Relaxed surfaces of SnB6 (P-3m1)

Miller indices refer to the conventional cell with roughly a = 4.9 Å, c = 23.8 Å. A slab's termination, or an adsorbate's site, needn't be the most stable one. Unless it was free, the lattice is the bulk crystal's, which may come from another functional.

A (11-21) slab (180 B and 30 Sn atoms), relaxed in r2SCAN with the first 86 atoms held:
210
Lattice="8.4314 0 0 4.2157 24.098 0 0 0 27.7241" pbc="T T F"
B 10.09 23.059 11.41
B 6.772 23.663 11.471
B 5.217 0.615 11.578
B 6.027 2.062 11.725
B 6.124 17.739 11.746
B 8.677 3.113 11.831
B 5.372 3.73 11.894
B 8.033 4.796 12.002
B 9.009 18.792 11.983
B 10.662 19.409 12.049
B 5.121 20.473 12.017
Sn 1.405 6.145 12.139
B 8.932 21.921 12.166
B 3.715 0.527 12.441
Sn 9.837 8.926 12.422
B 10.34 17.669 12.433
B 4.794 18.748 12.412
B 11.818 22.958 12.402
Sn 4.216 9.772 12.507
B 6.446 19.366 12.472
B 5.045 23.562 12.463
B 7.526 1.975 12.586
B 9.337 20.402 12.717
B 1.985 3.011 12.831
Sn 4.216 12.605 12.795
B 7.602 22.913 12.839
B 3.638 3.629 12.89
B 6.523 4.708 12.87
Sn 7.026 13.451 12.881
B 4.716 21.85 12.862
B 9.261 23.517 12.901
B 7.931 0.456 13.137
Sn 7.026 16.233 13.163
B 3.31 1.904 13.285
B 6.201 2.969 13.254
B 7.853 3.586 13.32
B 8.83 17.581 13.3
B 11.491 18.647 13.408
B 8.186 19.264 13.471
B 2.307 4.638 13.556
B 10.836 20.315 13.578
B 11.646 21.763 13.725
B 5.875 22.813 13.831
B 10.988 23.417 13.893
B 1.001 0.369 13.999
B 1.811 1.817 14.146
B 10.34 17.493 14.168
B 4.461 2.867 14.253
B 1.156 3.484 14.316
B 3.817 4.55 14.424
B 4.794 18.546 14.404
B 9.337 20.227 14.439
B 6.446 19.163 14.47
Sn 5.621 5.899 14.561
B 4.716 21.675 14.587
Sn 5.621 8.68 14.843
B 9.009 18.502 14.834
B 7.602 22.712 14.823
B 7.931 0.281 14.862
Sn 8.431 9.526 14.929
B 6.124 17.424 14.854
B 10.662 19.12 14.893
B 9.261 23.316 14.885
B 3.31 1.729 15.007
B 5.121 20.156 15.138
Sn 8.431 12.359 15.217
B 6.201 2.766 15.252
B 7.853 3.383 15.312
B 2.307 4.462 15.291
Sn 2.81 13.205 15.302
B 8.932 21.604 15.284
B 11.818 22.668 15.261
B 5.045 23.272 15.322
B 3.715 0.211 15.558
Sn 2.81 15.987 15.585
B 7.526 1.658 15.707
B 1.985 2.723 15.675
B 3.638 3.34 15.741
B 4.614 17.335 15.722
B 7.275 18.401 15.83
B 3.97 19.018 15.893
B 6.523 4.392 15.978
B 6.62 20.069 15.999
B 7.43 21.517 16.146
B 10.09 22.567 16.253
B 6.772 23.171 16.314
B 10.547 19.667 7.345
B 9.034 19.035 7.357
B 11.872 23.412 7.638
B 4.977 24.049 7.701
B 10.324 18.133 7.791
B 9.278 20.54 7.874
Sn 7.046 13.576 7.971
B 2.09 3.629 8.135
B 4.725 22.527 8.097
B 7.911 0.728 8.329
B 3.604 4.241 8.253
Sn 3.229 9.849 8.286
B 3.359 2.672 8.493
B 8.777 17.862 8.599
Sn 4.417 12.401 8.731
B 11.604 19.04 8.651
B 8.011 19.642 8.708
B 10.82 20.739 8.693
B 2.319 5.06 8.845
B 11.615 22.188 8.843
Sn 7.145 16.27 8.883
B 6.018 23.303 9.027
B 1.019 0.9 9.13
B 10.835 23.882 9.085
B 1.82 2.339 9.267
B 10.338 17.901 9.425
B 4.629 3.406 9.485
B 1.035 4.013 9.543
B 4.722 19.002 9.492
B 6.475 19.616 9.548
B 9.286 20.683 9.558
B 3.862 5.152 9.684
B 4.731 22.142 9.717
Sn 8.848 9.999 9.939
B 7.55 23.209 9.91
B 7.905 0.785 9.994
Sn 5.767 9.461 10.014
B 6.077 17.921 9.996
B 9.31 23.806 9.971
B 3.354 2.233 10.125
B 8.977 18.935 10.051
B 10.633 19.565 10.074
B 5.134 20.604 10.248
B 6.158 3.288 10.344
Sn 5.455 6.653 10.267
B 7.92 3.903 10.401
B 8.912 22.105 10.405
B 11.809 23.143 10.401
B 2.315 4.968 10.492
Sn 8.405 12.786 10.469
B 5.042 23.763 10.464
Sn 2.698 13.689 10.586
B 3.735 0.686 10.679
B 7.507 2.188 10.831
B 2.007 3.227 10.842
B 3.663 3.843 10.933
Sn 2.883 16.434 10.85
B 4.617 17.842 10.899
B 7.236 18.892 10.979
B 3.985 19.503 11.047
B 6.559 4.865 11.111
B 6.613 20.549 11.138
B 7.428 22.012 11.289
B 5.219 0.12 16.434
B 6.033 1.582 16.585
B 6.088 17.266 16.611
B 8.66 2.628 16.676
B 5.413 3.24 16.741
B 8.036 4.292 16.821
Sn 1.323 5.749 16.848
B 8.981 18.287 16.788
Sn 4.675 11.793 16.932
B 10.636 18.902 16.881
B 5.14 19.943 16.893
B 8.911 21.446 17.045
B 10.326 17.159 17.228
B 3.735 0.029 17.319
Sn 4.075 9.032 17.325
B 4.725 18.227 17.322
B 11.82 22.466 17.261
B 5.053 23.087 17.323
Sn 9.447 8.491 17.442
Sn 7.169 15.463 17.433
B 6.487 18.843 17.379
B 7.512 1.528 17.475
B 2.01 2.575 17.646
B 9.291 19.897 17.598
B 3.669 3.206 17.667
B 6.566 4.21 17.722
B 4.742 21.346 17.73
B 7.552 22.425 17.753
B 9.312 23.021 17.814
Sn 7.264 12.676 17.901
B 8.774 16.969 18.028
B 12.131 24.089 18.007
B 3.359 1.455 18.164
B 6.171 2.517 18.172
B 7.922 3.133 18.226
B 3.175 18.113 18.178
B 8.014 18.724 18.235
B 2.304 4.246 18.284
B 10.824 19.79 18.457
B 11.627 21.228 18.595
B 6.027 22.348 18.639
B 10.844 22.926 18.696
Sn 5.51 5.867 18.827
B 10.322 17.061 18.877
B 5.247 24.045 18.881
B 1.824 1.4 19.031
B 4.636 2.498 19.012
B 1.038 3.099 19.066
B 3.87 4.275 19.117
Sn 6.47 8.511 19.092
B 9.281 19.457 19.232
B 4.736 21.403 19.395
B 9.036 17.884 19.458
B 10.55 18.494 19.582
B 12.136 23.704 19.626
B 3.365 1.609 19.844
B 2.322 4.004 19.913
B 11.884 22.181 20.021
B 4.988 22.818 20.084
B 2.096 2.476 20.378
B 3.612 3.11 20.367

A (11-20) slab (180 B and 30 Sn atoms), relaxed in r2SCAN:
210
Lattice="8.4314 0 0 0 23.9748 0 0 0 26.8893" pbc="T T F"
B 4.984 0.32 7.196
B 3.447 23.655 7.196
B 6.316 4.088 7.303
B 2.115 19.887 7.303
B 7.827 4.711 7.377
B 0.604 19.264 7.377
B 3.702 1.157 7.741
B 7.587 3.158 7.722
B 0.845 20.817 7.722
B 4.73 22.818 7.741
B 6.541 5.569 7.907
B 1.89 18.406 7.907
Sn 1.246 9.984 8.428
Sn 7.185 13.991 8.428
B 5.244 1.418 8.517
B 6.047 2.873 8.522
B 2.384 21.102 8.522
B 3.188 22.556 8.517
B 2.411 0.289 8.585
B 6.02 23.685 8.585
B 0.423 3.968 8.654
B 5.267 4.574 8.668
B 8.086 5.733 8.737
B 0.346 18.242 8.737
B 3.165 19.401 8.668
B 8.008 20.007 8.654
Sn 1.265 7.27 9.176
Sn 7.167 16.705 9.176
Sn 3.911 10.644 9.275
Sn 4.52 13.33 9.275
B 3.699 1.376 9.392
B 7.582 2.846 9.385
B 0.849 21.129 9.385
B 4.732 22.598 9.392
B 0.879 0.297 9.459
B 1.963 3.915 9.495
B 3.721 4.528 9.507
B 4.71 19.447 9.507
B 6.468 20.06 9.495
B 7.552 23.677 9.459
B 6.531 5.614 9.56
B 1.9 18.36 9.56
B 5.049 0.313 9.975
B 6.237 3.892 10.026
B 2.195 20.083 10.026
B 3.382 23.662 9.975
B 7.959 1.349 10.067
B 3.305 2.855 10.079
B 7.891 4.52 10.07
B 2.372 5.55 10.126
B 6.059 18.425 10.126
B 0.54 19.455 10.07
B 5.127 21.12 10.079
B 0.472 22.625 10.067
B 6.793 0.314 10.961
B 1.011 1.349 10.958
B 1.827 2.819 10.97
B 4.461 3.859 10.998
B 1.208 4.483 10.998
B 3.838 5.529 11.034
B 4.594 18.445 11.034
B 7.223 19.492 10.998
B 3.97 20.116 10.998
B 6.604 21.156 10.97
B 7.42 22.625 10.958
B 1.639 23.66 10.961
Sn 5.793 9.682 11.121
Sn 0.119 10.555 11.078
Sn 8.312 13.42 11.078
Sn 2.638 14.292 11.121
Sn 5.589 6.921 11.153
Sn 2.843 17.054 11.153
B 7.948 1.358 11.833
B 3.317 2.797 11.844
B 5.114 21.177 11.844
B 0.483 22.617 11.833
B 2.337 5.543 11.888
B 6.094 18.432 11.888
B 5.045 0.303 11.998
B 6.229 3.837 12.014
B 7.872 4.465 12.015
B 0.559 19.51 12.015
B 2.202 20.138 12.014
B 3.386 23.672 11.998
B 0.83 0.298 12.412
B 2.004 3.852 12.429
B 6.428 20.122 12.429
B 7.601 23.677 12.412
B 3.656 4.455 12.45
B 4.775 19.52 12.45
B 3.714 1.355 12.572
B 7.553 2.79 12.577
B 6.544 5.511 12.589
B 1.887 18.464 12.589
B 0.878 21.185 12.577
B 4.717 22.62 12.572
B 2.542 0.307 13.445
B 5.22 1.348 13.445
B 6.05 2.783 13.445
B 0.28 3.844 13.445
B 5.389 4.445 13.445
B 8.053 5.536 13.445
Sn 1.416 6.904 13.445
Sn 1.504 9.695 13.445
Sn 4.271 10.562 13.445
Sn 4.16 13.413 13.445
Sn 6.927 14.28 13.445
Sn 7.016 17.071 13.445
B 0.378 18.439 13.445
B 3.043 19.53 13.445
B 8.152 20.131 13.445
B 2.381 21.192 13.445
B 3.211 22.627 13.445
B 5.89 23.668 13.445
B 3.714 1.355 14.317
B 7.553 2.79 14.312
B 6.544 5.511 14.3
B 1.887 18.464 14.3
B 0.878 21.185 14.312
B 4.717 22.62 14.317
B 3.656 4.455 14.439
B 4.775 19.52 14.439
B 0.83 0.298 14.477
B 2.004 3.852 14.461
B 6.428 20.122 14.461
B 7.601 23.677 14.477
B 5.045 0.303 14.891
B 6.229 3.837 14.875
B 7.872 4.465 14.874
B 0.559 19.51 14.874
B 2.202 20.138 14.875
B 3.386 23.672 14.891
B 3.317 2.797 15.046
B 2.337 5.543 15.001
B 6.094 18.432 15.001
B 5.114 21.177 15.046
B 7.948 1.358 15.056
B 0.483 22.617 15.056
Sn 5.589 6.921 15.736
Sn 2.843 17.054 15.736
Sn 5.793 9.682 15.768
Sn 0.119 10.555 15.812
Sn 8.312 13.42 15.812
Sn 2.638 14.292 15.768
B 6.793 0.314 15.929
B 1.011 1.349 15.932
B 1.827 2.819 15.919
B 4.461 3.859 15.892
B 1.208 4.483 15.891
B 3.838 5.529 15.855
B 4.594 18.445 15.855
B 7.223 19.492 15.891
B 3.97 20.116 15.892
B 6.604 21.156 15.919
B 7.42 22.625 15.932
B 1.639 23.66 15.929
B 7.959 1.349 16.822
B 3.305 2.855 16.81
B 7.891 4.52 16.82
B 2.372 5.55 16.763
B 6.059 18.425 16.763
B 0.54 19.455 16.82
B 5.127 21.12 16.81
B 0.472 22.625 16.822
B 5.049 0.313 16.914
B 6.237 3.892 16.863
B 2.195 20.083 16.863
B 3.382 23.662 16.914
B 6.531 5.614 17.329
B 1.9 18.36 17.329
B 0.879 0.297 17.43
B 1.963 3.915 17.395
B 3.721 4.528 17.383
B 4.71 19.447 17.383
B 6.468 20.06 17.395
B 7.552 23.677 17.43
B 3.699 1.376 17.497
B 7.582 2.846 17.505
B 0.849 21.129 17.505
B 4.732 22.598 17.497
Sn 3.911 10.644 17.614
Sn 4.52 13.33 17.614
Sn 1.265 7.27 17.713
Sn 7.167 16.705 17.713
B 0.423 3.968 18.235
B 5.267 4.574 18.221
B 8.086 5.733 18.152
B 0.346 18.242 18.152
B 3.165 19.401 18.221
B 8.008 20.007 18.235
B 2.411 0.289 18.305
B 6.02 23.685 18.305
B 5.244 1.418 18.372
B 6.047 2.873 18.368
B 2.384 21.102 18.368
B 3.188 22.556 18.372
Sn 1.246 9.984 18.461
Sn 7.185 13.991 18.461
B 6.541 5.569 18.982
B 1.89 18.406 18.982
B 3.702 1.157 19.149
B 4.73 22.818 19.149
B 7.587 3.158 19.167
B 0.845 20.817 19.167
B 7.827 4.711 19.512
B 0.604 19.264 19.512
B 6.316 4.088 19.587
B 2.115 19.887 19.587
B 4.984 0.32 19.693
B 3.447 23.655 19.693

A (01-11) slab (108 B and 18 Sn atoms), relaxed in r2SCAN with the first 48 atoms held:
126
Lattice="4.8678 0 0 -2.4339 24.3426 0 0 0 26.4164" pbc="T T F"
B 0 3.918 10.937
Sn 0 14.669 10.886
B 0 20.85 10.972
B 0 5.683 11.292
B 0 22.615 11.327
Sn 0 11.864 11.379
B 0 0.874 11.627
Sn 2.434 18.503 11.638
B -1.43 21.605 11.682
B 1.43 21.605 11.682
B 0 2.625 11.987
Sn 2.434 15.75 12.122
B 1.437 1.615 12.339
B 3.431 1.615 12.339
B 2.434 5.229 12.296
B -0.872 19.994 12.292
B 0.872 19.994 12.292
B 2.434 7.007 12.637
B -0.865 22.874 12.804
B 0.865 22.874 12.804
B 0.867 0.035 12.95
B 4.001 0.035 12.95
B 1.001 5.983 13
B 3.867 5.983 13
B -1.433 21.28 13.417
B 1.433 21.28 13.417
B 0.867 2.885 13.466
B 4.001 2.885 13.466
B 1.568 4.389 13.613
B 3.299 4.389 13.613
B 0 20.256 13.779
B 1.437 1.305 14.078
B 3.431 1.305 14.078
B 1.562 7.269 14.125
B 3.306 7.269 14.125
B 0 22.034 14.12
Sn 0 11.513 14.294
B 0 0.295 14.43
B 1.004 5.658 14.735
B 3.863 5.658 14.735
B 0 2.046 14.79
Sn 0 8.76 14.778
Sn 2.434 15.399 15.038
B 2.434 4.648 15.089
B 2.434 21.58 15.124
B 2.434 6.413 15.444
Sn 2.434 12.594 15.531
B 2.434 23.345 15.479
B 2.434 21.24 7.224
B -0.845 20.824 7.489
B 0.845 20.824 7.489
B 2.434 0.258 7.6
B 2.434 1.919 7.747
Sn 2.434 13.12 7.751
Sn 0 14.825 8.02
Sn 0 17.754 7.994
B 0.882 0.901 8.14
B 3.986 0.901 8.14
B 0 4.507 8.139
B -1.589 19.334 8.174
B 1.589 19.334 8.174
B 2.434 3.461 8.369
B 0 6.03 8.517
B -1.599 22.093 8.584
B 1.599 22.093 8.584
B -0.897 23.631 8.691
B 0.897 23.631 8.691
B 1.506 5.169 8.831
B 3.362 5.169 8.831
B 1.564 2.09 9.304
B 3.304 2.09 9.304
B -0.985 20.555 9.291
B 0.985 20.555 9.291
B 0.874 3.649 9.423
B 3.993 3.649 9.423
B 2.434 19.547 9.667
B 0.982 0.529 9.911
B 3.886 0.529 9.911
B 0.875 6.546 9.94
B 3.993 6.546 9.94
B 2.434 21.306 9.989
Sn 2.434 10.976 10.121
B 0 23.865 10.224
B 2.434 1.267 10.629
B 1.438 4.933 10.613
B 3.43 4.933 10.613
Sn 2.434 8.085 10.583
B 2.434 1.654 15.787
Sn 0 19.178 15.833
B -0.996 22.33 15.803
B 0.996 22.33 15.803
B 2.434 3.398 16.192
Sn 0 16.287 16.295
B 0 5.957 16.427
B 0.982 2.391 16.506
B 3.886 2.391 16.506
B -1.559 20.717 16.477
B 1.559 20.717 16.477
B 0 7.716 16.749
B -1.559 23.614 16.993
B 1.559 23.614 16.993
B 1.564 0.83 17.113
B 3.304 0.83 17.113
B 1.449 6.708 17.125
B 3.419 6.708 17.125
B -0.928 22.093 17.586
B 0.928 22.093 17.586
B 1.537 3.632 17.725
B 3.331 3.632 17.725
B 0.835 5.17 17.832
B 4.033 5.17 17.832
B 2.434 21.233 17.9
B 0 23.802 18.047
B 0.845 7.929 18.243
B 4.023 7.929 18.243
B 0.882 2.019 18.276
B 3.986 2.019 18.276
B 2.434 22.756 18.277
Sn 2.434 9.509 18.422
Sn 2.434 12.437 18.397
B 2.434 1.001 18.669
Sn 0 14.143 18.665
B 2.434 2.662 18.817
B 1.589 6.439 18.927
B 3.279 6.439 18.927
B 0 6.022 19.193
